Relaxed structures: Fd-3m C(110) on Pbam PbZrO3(100)

11 cells of C(110) on 1 of PbZrO3(100), with [3-3-2] along [001]; the film is strained by +0.0% and −1.8% in the plane and +0.2% along its normal. The learned potential PET-MAD placed the film on the substrate, for up to three pairs of terminations. DFT then relaxed up to 6 Å on each side of the interface, with the rest of the substrate held and the rest of the film rigid, and the same atoms of each slab alone.

The interface (C242H22O84Pb28Zr28), relaxed in r2SCAN+rVV10:
404
Lattice="8.193 0 0 0 11.8044 0 0 0 50.4" pbc="T T F"
O 0.007 1.377 7.038
O 4.104 1.502 7.093
Zr 2.041 1.475 7.631
Zr 6.163 1.473 7.631
Pb 8.182 10.057 7.715
Pb 4.089 4.586 7.905
O 2.058 3.02 8.742
O 6.141 3.011 8.751
O 6.246 11.742 8.827
O 1.964 11.758 8.843
O 2.587 5.87 9.034
O 5.597 5.867 9.034
O 1.409 8.964 9.017
O 6.775 8.955 9.018
Pb 8.192 7.52 10.117
Pb 4.096 7.162 10.181
O 4.095 3.99 10.38
Zr 1.996 4.463 10.419
Zr 6.194 4.461 10.418
O 8.192 4.584 10.375
Zr 2.071 10.354 10.39
Zr 6.12 10.352 10.392
O 4.096 9.983 10.511
Pb 8.191 1.55 10.659
Pb 4.093 1.709 10.729
O 0 10.818 10.803
O 1.896 2.721 11.648
O 6.296 2.724 11.652
O 2.292 5.879 11.903
O 5.897 5.881 11.901
O 1.703 8.872 11.919
O 6.491 8.872 11.918
O 2.407 11.7 11.964
O 5.786 11.702 11.96
O 0 1.11 13.039
Pb 0 10.284 13.095
Pb 4.096 10.354 13.052
O 4.096 1.858 13.182
Zr 2.051 7.371 13.283
Zr 6.142 7.371 13.283
Zr 2.051 1.469 13.383
Zr 6.142 1.469 13.383
O 4.096 7.76 13.485
Pb 0 4.382 13.572
Pb 4.096 4.452 13.615
O 0 7.013 13.628
O 1.786 3.086 14.622
O 6.407 3.086 14.622
O 2.232 0 14.803
O 5.961 0 14.803
O 2.439 5.902 14.803
O 5.754 5.902 14.803
O 1.786 8.718 14.985
O 6.407 8.718 14.985
O 0 4.792 15.979
Pb 0 7.422 16.035
Pb 4.096 7.352 15.992
O 4.096 4.045 16.122
Zr 2.051 10.335 16.224
Zr 6.142 10.335 16.224
Zr 2.051 4.433 16.324
Zr 6.142 4.433 16.324
O 4.096 9.947 16.425
Pb 0 1.52 16.512
Pb 4.096 1.45 16.555
O 0 10.694 16.568
O 1.786 2.816 17.562
O 6.407 2.816 17.562
O 2.439 0 17.744
O 5.754 0 17.744
O 2.232 5.902 17.744
O 5.961 5.902 17.744
O 1.786 8.989 17.925
O 6.407 8.989 17.925
O 0 1.11 18.92
Pb 4.096 10.354 18.932
Pb 0 10.284 18.975
O 4.096 1.858 19.062
Zr 2.051 7.371 19.164
Zr 6.142 7.371 19.164
Zr 2.051 1.469 19.264
Zr 6.142 1.469 19.264
O 4.096 7.76 19.366
Pb 0 4.382 19.453
Pb 4.096 4.452 19.495
O 0 7.013 19.508
O 1.786 3.086 20.502
O 6.407 3.086 20.502
O 2.232 0 20.684
O 5.961 0 20.684
O 2.439 5.902 20.684
O 5.754 5.902 20.684
O 1.786 8.718 20.866
O 6.407 8.718 20.866
O 0 4.792 21.86
Pb 0 7.422 21.915
Pb 4.096 7.352 21.873
O 4.096 4.045 22.003
Zr 2.051 10.335 22.104
Zr 6.142 10.335 22.104
Zr 2.051 4.433 22.204
Zr 6.142 4.433 22.204
O 4.096 9.947 22.306
Pb 4.116 1.34 22.352
Pb 8.184 1.469 22.448
O 8.191 10.637 22.469
O 2.407 0.124 23.486
O 5.828 0.141 23.487
O 1.642 2.949 23.591
O 6.577 2.976 23.616
O 5.965 5.884 23.633
O 2.187 5.877 23.653
O 1.832 9.133 23.87
O 6.318 9.117 23.873
O 0.018 0.947 24.71
O 4.066 7.737 24.654
Pb 4.106 10.021 24.75
Pb 8.187 10.255 24.803
O 4.116 1.851 24.945
Zr 2.11 1.46 25.072
Zr 6.127 1.47 25.108
Zr 6.131 7.338 25.058
Zr 2.002 7.37 25.063
O 8.162 7.368 25.231
Pb 0.014 4.251 25.306
Pb 4.016 4.665 25.378
O 1.496 2.887 26.44
O 6.131 0.019 26.547
O 6.877 2.806 26.512
O 5.454 6.01 26.529
O 2.636 6.054 26.532
O 1.97 0.057 26.607
O 5.683 8.704 26.706
O 2.404 8.79 26.7
Zr 6.261 10.272 27.705
Pb 0.155 1.805 27.831
Pb 4.072 7.189 27.809
Zr 2.159 10.351 27.817
O 0.118 10.21 28.502
O 4.149 10.497 28.533
C 2.119 0.05 29.848
C 2.113 8.824 29.85
C 4.388 9.86 29.784
C 8.04 10.828 29.76
C 0.589 3.282 29.919
C 3.651 5.578 29.94
C 3.549 8.638 29.934
C 5.858 9.666 29.88
C 6.57 10.988 29.884
C 0.691 0.216 29.96
C 4.338 1.146 30.018
C 2.936 1.23 29.977
C 6.558 2.212 29.987
C 5.154 2.308 30.015
C 7.37 3.39 30.032
C 2.814 4.397 29.975
C 1.423 4.471 29.977
C 5.058 5.473 30.024
C 7.271 6.557 30.009
C 5.869 6.654 29.987
C 1.294 7.641 29.972
C 8.086 7.725 30.008
C 2.488 2.168 31.046
C 3.245 3.464 31.049
C 0.988 5.403 31.047
C 1.744 6.702 31.044
C 4.759 0.191 31.064
C 0.264 1.062 31.088
C 6.982 1.284 31.086
C 1.015 2.381 31.069
C 4.712 3.254 31.055
C 6.948 4.327 31.072
C 5.482 4.54 31.07
C 7.714 5.615 31.054
C 3.216 6.488 31.064
C 5.443 7.578 31.087
C 3.969 7.802 31.08
C 7.668 8.671 31.065
C 6.196 8.886 31.095
C 1.732 9.691 31.073
C 0.252 9.959 31.078
C 3.981 10.711 31.075
C 2.502 10.979 31.078
C 6.234 11.779 31.092
C 2.125 0.001 32.35
C 2.867 1.339 32.348
C 5.097 2.408 32.349
C 0.63 3.22 32.345
C 2.86 4.302 32.346
C 1.373 4.565 32.346
C 3.602 5.648 32.346
C 7.324 6.456 32.349
C 1.361 7.526 32.348
C 2.104 8.863 32.349
C 4.346 9.925 32.35
C 8.079 10.745 32.35
C 0.639 0.266 32.369
C 4.354 1.066 32.353
C 6.589 2.143 32.352
C 7.333 3.485 32.357
C 5.091 5.378 32.356
C 5.833 6.721 32.353
C 8.069 7.797 32.355
C 3.592 8.599 32.363
C 5.838 9.666 32.366
C 6.587 11.001 32.367
C 6.212 0.005 33.61
C 4.721 0.274 33.61
C 0.254 1.078 33.61
C 6.956 1.347 33.61
C 2.488 2.151 33.61
C 0.997 2.42 33.61
C 4.723 3.224 33.61
C 3.232 3.493 33.61
C 6.957 4.298 33.61
C 5.466 4.566 33.61
C 0.999 5.371 33.61
C 7.701 5.639 33.61
C 3.233 6.444 33.61
C 1.742 6.713 33.61
C 5.468 7.517 33.61
C 3.977 7.786 33.61
C 7.702 8.59 33.61
C 6.211 8.859 33.61
C 1.743 9.663 33.61
C 0.252 9.932 33.61
C 3.978 10.736 33.61
C 2.487 11.005 33.61
C 2.116 0.005 34.87
C 0.625 0.274 34.87
C 4.35 1.078 34.87
C 2.859 1.347 34.87
C 6.585 2.151 34.87
C 5.094 2.42 34.87
C 0.626 3.224 34.87
C 7.328 3.493 34.87
C 2.861 4.298 34.87
C 1.37 4.566 34.87
C 5.095 5.371 34.87
C 3.604 5.639 34.87
C 7.33 6.444 34.87
C 5.838 6.713 34.87
C 1.371 7.517 34.87
C 8.073 7.786 34.87
C 3.606 8.59 34.87
C 2.115 8.859 34.87
C 5.84 9.663 34.87
C 4.349 9.932 34.87
C 8.074 10.736 34.87
C 6.583 11.005 34.87
C 6.212 0.005 36.131
C 4.721 0.274 36.131
C 0.254 1.078 36.131
C 6.956 1.347 36.131
C 2.488 2.151 36.131
C 0.997 2.42 36.131
C 4.723 3.224 36.131
C 3.232 3.493 36.131
C 6.957 4.298 36.131
C 5.466 4.566 36.131
C 0.999 5.371 36.131
C 7.701 5.639 36.131
C 3.233 6.444 36.131
C 1.742 6.713 36.131
C 5.468 7.517 36.131
C 3.977 7.786 36.131
C 7.702 8.59 36.131
C 6.211 8.859 36.131
C 1.743 9.663 36.131
C 0.252 9.932 36.131
C 3.978 10.736 36.131
C 2.487 11.005 36.131
C 2.116 0.005 37.392
C 0.625 0.274 37.391
C 4.35 1.078 37.392
C 2.859 1.347 37.391
C 6.585 2.151 37.392
C 5.094 2.42 37.391
C 0.626 3.224 37.392
C 7.328 3.493 37.391
C 2.861 4.298 37.392
C 1.37 4.566 37.391
C 5.095 5.371 37.392
C 3.604 5.639 37.391
C 7.33 6.444 37.392
C 5.838 6.713 37.391
C 1.371 7.517 37.392
C 8.073 7.786 37.391
C 3.606 8.59 37.392
C 2.115 8.859 37.391
C 5.84 9.663 37.392
C 4.349 9.932 37.391
C 8.074 10.736 37.392
C 6.583 11.005 37.391
C 6.212 0.005 38.652
C 4.721 0.274 38.652
C 0.254 1.078 38.652
C 6.956 1.347 38.652
C 2.488 2.151 38.652
C 0.997 2.42 38.652
C 4.723 3.224 38.652
C 3.232 3.493 38.652
C 6.957 4.298 38.652
C 5.466 4.566 38.652
C 0.999 5.371 38.652
C 7.701 5.639 38.652
C 3.233 6.444 38.652
C 1.742 6.713 38.652
C 5.468 7.517 38.652
C 3.977 7.786 38.652
C 7.702 8.59 38.652
C 6.211 8.859 38.652
C 1.743 9.663 38.652
C 0.252 9.932 38.652
C 3.978 10.736 38.652
C 2.487 11.005 38.652
C 2.116 0.005 39.907
C 0.625 0.274 39.907
C 4.35 1.078 39.907
C 2.859 1.347 39.907
C 6.585 2.151 39.907
C 5.093 2.42 39.907
C 0.626 3.224 39.907
C 7.328 3.493 39.907
C 2.861 4.297 39.907
C 1.369 4.566 39.907
C 5.095 5.37 39.907
C 3.604 5.64 39.907
C 7.33 6.444 39.907
C 5.838 6.713 39.907
C 1.371 7.517 39.907
C 8.073 7.786 39.907
C 3.606 8.59 39.907
C 2.114 8.859 39.907
C 5.84 9.663 39.907
C 4.349 9.932 39.907
C 8.075 10.736 39.907
C 6.583 11.005 39.907
C 6.211 0.008 41.164
C 4.722 0.271 41.163
C 0.253 1.081 41.164
C 6.957 1.345 41.163
C 2.487 2.154 41.164
C 0.998 2.418 41.163
C 4.722 3.227 41.164
C 3.233 3.491 41.163
C 6.956 4.3 41.164
C 5.467 4.564 41.163
C 0.998 5.373 41.164
C 7.702 5.637 41.163
C 3.232 6.446 41.164
C 1.743 6.71 41.163
C 5.467 7.52 41.164
C 3.978 7.783 41.163
C 7.701 8.593 41.164
C 6.212 8.856 41.163
C 1.743 9.666 41.164
C 0.253 9.93 41.163
C 3.977 10.739 41.164
C 2.488 11.003 41.163
C 2.111 0.021 42.394
C 0.63 0.258 42.394
C 4.346 1.095 42.394
C 2.864 1.331 42.394
C 6.58 2.168 42.394
C 5.099 2.404 42.394
C 0.622 3.241 42.394
C 7.333 3.477 42.394
C 2.856 4.314 42.394
C 1.375 4.55 42.394
C 5.091 5.387 42.394
C 3.609 5.623 42.394
C 7.325 6.46 42.394
C 5.843 6.697 42.394
C 1.367 7.533 42.394
C 8.078 7.77 42.394
C 3.601 8.607 42.394
C 2.119 8.843 42.394
C 5.836 9.68 42.394
C 4.354 9.916 42.394
C 8.07 10.753 42.394
C 6.588 10.989 42.394
H 4.609 0.554 43.304
H 0.369 0.8 43.304
H 6.843 1.627 43.304
H 2.604 1.873 43.304
H 0.885 2.7 43.304
H 4.838 2.946 43.304
H 3.119 3.773 43.304
H 7.073 4.019 43.304
H 5.354 4.846 43.304
H 1.114 5.092 43.304
H 7.588 5.919 43.304
H 3.349 6.165 43.304
H 1.63 6.992 43.304
H 5.583 7.238 43.304
H 3.864 8.066 43.304
H 7.818 8.312 43.304
H 6.098 9.139 43.304
H 1.859 9.385 43.304
H 0.14 10.212 43.304
H 4.093 10.458 43.304
H 2.374 11.285 43.304
H 6.328 11.531 43.304

The strained slab of Fd-3m C(110) alone (C242H22), relaxed in r2SCAN+rVV10:
264
Lattice="8.193 0 0 0 11.8044 0 0 0 26.88" pbc="T T F"
C 2.045 0.073 6.785
C 0.644 0.164 6.784
C 4.28 1.146 6.785
C 2.879 1.234 6.784
C 6.516 2.221 6.785
C 5.115 2.307 6.785
C 0.559 3.296 6.784
C 7.351 3.382 6.785
C 2.794 4.365 6.785
C 1.393 4.457 6.784
C 5.026 5.438 6.785
C 3.625 5.529 6.785
C 7.259 6.514 6.784
C 5.858 6.601 6.785
C 1.304 7.587 6.785
C 8.096 7.674 6.784
C 2.136 8.749 6.784
C 3.537 8.66 6.785
C 5.773 9.732 6.784
C 4.372 9.821 6.785
C 8.006 10.805 6.783
C 6.605 10.895 6.784
C 6.175 0.015 7.848
C 4.709 0.221 7.849
C 0.217 1.09 7.848
C 6.944 1.294 7.848
C 2.452 2.159 7.849
C 0.987 2.368 7.846
C 4.686 3.233 7.848
C 3.221 3.438 7.848
C 6.922 4.307 7.849
C 5.456 4.512 7.848
C 0.961 5.381 7.848
C 7.688 5.588 7.848
C 3.196 6.454 7.849
C 1.73 6.66 7.848
C 5.428 7.528 7.848
C 3.962 7.734 7.849
C 7.666 8.598 7.849
C 6.201 8.805 7.848
C 1.707 9.672 7.85
C 0.241 9.878 7.846
C 3.94 10.746 7.848
C 2.475 10.951 7.848
C 0.6 0.25 9.14
C 4.325 1.06 9.141
C 2.837 1.322 9.142
C 6.562 2.133 9.141
C 5.073 2.397 9.142
C 0.603 3.205 9.14
C 7.308 3.47 9.142
C 2.835 4.277 9.14
C 1.347 4.543 9.141
C 5.07 5.351 9.14
C 3.581 5.615 9.141
C 7.302 6.423 9.141
C 5.814 6.69 9.14
C 1.345 7.498 9.14
C 8.049 7.76 9.142
C 3.582 8.574 9.142
C 2.093 8.834 9.142
C 5.816 9.644 9.14
C 4.328 9.911 9.141
C 8.049 10.715 9.14
C 6.561 10.982 9.141
C 2.089 11.79 9.14
C 4.697 0.253 10.395
C 0.23 1.057 10.396
C 6.932 1.326 10.395
C 2.464 2.131 10.396
C 0.973 2.399 10.395
C 4.699 3.204 10.396
C 3.208 3.472 10.395
C 6.933 4.277 10.396
C 5.442 4.545 10.395
C 0.975 5.35 10.396
C 7.676 5.619 10.395
C 3.209 6.423 10.396
C 1.718 6.692 10.395
C 5.443 7.496 10.396
C 3.952 7.765 10.395
C 7.678 8.569 10.396
C 6.187 8.838 10.395
C 1.719 9.642 10.396
C 0.228 9.911 10.395
C 3.954 10.716 10.396
C 2.463 10.984 10.395
C 6.188 11.789 10.396
C 0.601 0.253 11.656
C 4.326 1.057 11.656
C 2.835 1.326 11.656
C 6.561 2.131 11.656
C 5.07 2.399 11.656
C 0.602 3.204 11.656
C 7.304 3.472 11.656
C 2.837 4.277 11.656
C 1.345 4.545 11.656
C 5.071 5.35 11.656
C 3.58 5.619 11.656
C 7.305 6.423 11.656
C 5.814 6.692 11.656
C 1.347 7.496 11.656
C 8.049 7.765 11.656
C 3.581 8.569 11.656
C 2.09 8.838 11.656
C 5.816 9.642 11.656
C 4.325 9.911 11.656
C 8.05 10.716 11.656
C 6.559 10.984 11.656
C 2.092 11.789 11.656
C 4.697 0.253 12.916
C 0.23 1.057 12.916
C 6.932 1.326 12.916
C 2.464 2.131 12.916
C 0.973 2.399 12.916
C 4.699 3.204 12.916
C 3.208 3.472 12.916
C 6.933 4.277 12.916
C 5.442 4.545 12.916
C 0.975 5.35 12.916
C 7.676 5.619 12.916
C 3.209 6.423 12.916
C 1.718 6.692 12.916
C 5.443 7.496 12.916
C 3.952 7.765 12.916
C 7.678 8.569 12.916
C 6.187 8.838 12.916
C 1.719 9.642 12.916
C 0.228 9.911 12.916
C 3.954 10.716 12.916
C 2.463 10.984 12.916
C 6.188 11.789 12.916
C 0.601 0.253 14.177
C 4.326 1.057 14.177
C 2.835 1.326 14.177
C 6.561 2.131 14.177
C 5.07 2.399 14.177
C 0.602 3.204 14.177
C 7.304 3.472 14.177
C 2.837 4.277 14.177
C 1.345 4.545 14.177
C 5.071 5.35 14.177
C 3.58 5.619 14.177
C 7.305 6.423 14.177
C 5.814 6.692 14.177
C 1.347 7.496 14.177
C 8.049 7.765 14.177
C 3.581 8.569 14.177
C 2.09 8.838 14.177
C 5.816 9.642 14.177
C 4.325 9.911 14.177
C 8.05 10.716 14.177
C 6.559 10.984 14.177
C 2.092 11.789 14.177
C 4.697 0.253 15.437
C 0.23 1.057 15.438
C 6.932 1.326 15.437
C 2.464 2.131 15.438
C 0.973 2.399 15.437
C 4.699 3.204 15.438
C 3.208 3.472 15.437
C 6.933 4.277 15.438
C 5.442 4.545 15.437
C 0.975 5.35 15.438
C 7.676 5.619 15.437
C 3.209 6.423 15.438
C 1.718 6.692 15.437
C 5.443 7.496 15.438
C 3.952 7.765 15.437
C 7.678 8.569 15.438
C 6.187 8.838 15.437
C 1.719 9.642 15.438
C 0.228 9.911 15.437
C 3.954 10.716 15.438
C 2.463 10.984 15.437
C 6.188 11.789 15.438
C 0.6 0.253 16.692
C 4.326 1.057 16.693
C 2.835 1.326 16.692
C 6.561 2.13 16.693
C 5.069 2.399 16.692
C 0.602 3.203 16.693
C 7.304 3.473 16.692
C 2.837 4.277 16.693
C 1.345 4.546 16.692
C 5.071 5.35 16.693
C 3.58 5.619 16.692
C 7.306 6.423 16.693
C 5.814 6.692 16.692
C 1.347 7.496 16.693
C 8.049 7.765 16.692
C 3.582 8.569 16.693
C 2.09 8.838 16.692
C 5.816 9.642 16.693
C 4.324 9.911 16.692
C 8.05 10.715 16.693
C 6.559 10.984 16.692
C 2.092 11.788 16.693
C 4.698 0.251 17.949
C 0.229 1.06 17.949
C 6.933 1.324 17.949
C 2.463 2.133 17.949
C 0.974 2.397 17.949
C 4.698 3.206 17.949
C 3.209 3.47 17.949
C 6.932 4.279 17.949
C 5.443 4.543 17.949
C 0.974 5.353 17.949
C 7.678 5.616 17.949
C 3.208 6.426 17.949
C 1.719 6.689 17.949
C 5.442 7.499 17.949
C 3.953 7.763 17.949
C 7.677 8.572 17.949
C 6.188 8.836 17.949
C 1.718 9.645 17.949
C 0.229 9.909 17.949
C 3.953 10.718 17.949
C 2.464 10.982 17.949
C 6.187 11.791 17.949
C 2.087 0.001 19.18
C 0.606 0.237 19.179
C 4.322 1.074 19.18
C 2.84 1.31 19.179
C 6.556 2.147 19.18
C 5.074 2.383 19.179
C 0.598 3.22 19.18
C 7.309 3.456 19.179
C 2.832 4.293 19.18
C 1.35 4.529 19.179
C 5.067 5.366 19.18
C 3.585 5.603 19.179
C 7.301 6.44 19.18
C 5.819 6.676 19.179
C 1.343 7.513 19.18
C 8.054 7.749 19.179
C 3.577 8.586 19.18
C 2.095 8.822 19.179
C 5.811 9.659 19.18
C 4.33 9.895 19.179
C 8.046 10.732 19.18
C 6.564 10.968 19.179
H 4.585 0.533 20.09
H 0.345 0.779 20.09
H 6.819 1.606 20.09
H 2.58 1.852 20.09
H 0.861 2.679 20.09
H 4.814 2.925 20.09
H 3.095 3.752 20.09
H 7.049 3.998 20.09
H 5.33 4.825 20.09
H 1.09 5.071 20.09
H 7.564 5.898 20.09
H 3.325 6.144 20.09
H 1.605 6.971 20.09
H 5.559 7.218 20.09
H 3.84 8.045 20.09
H 7.793 8.291 20.09
H 6.074 9.118 20.09
H 1.835 9.364 20.09
H 0.116 10.191 20.09
H 4.069 10.437 20.09
H 2.35 11.264 20.09
H 6.304 11.51 20.09
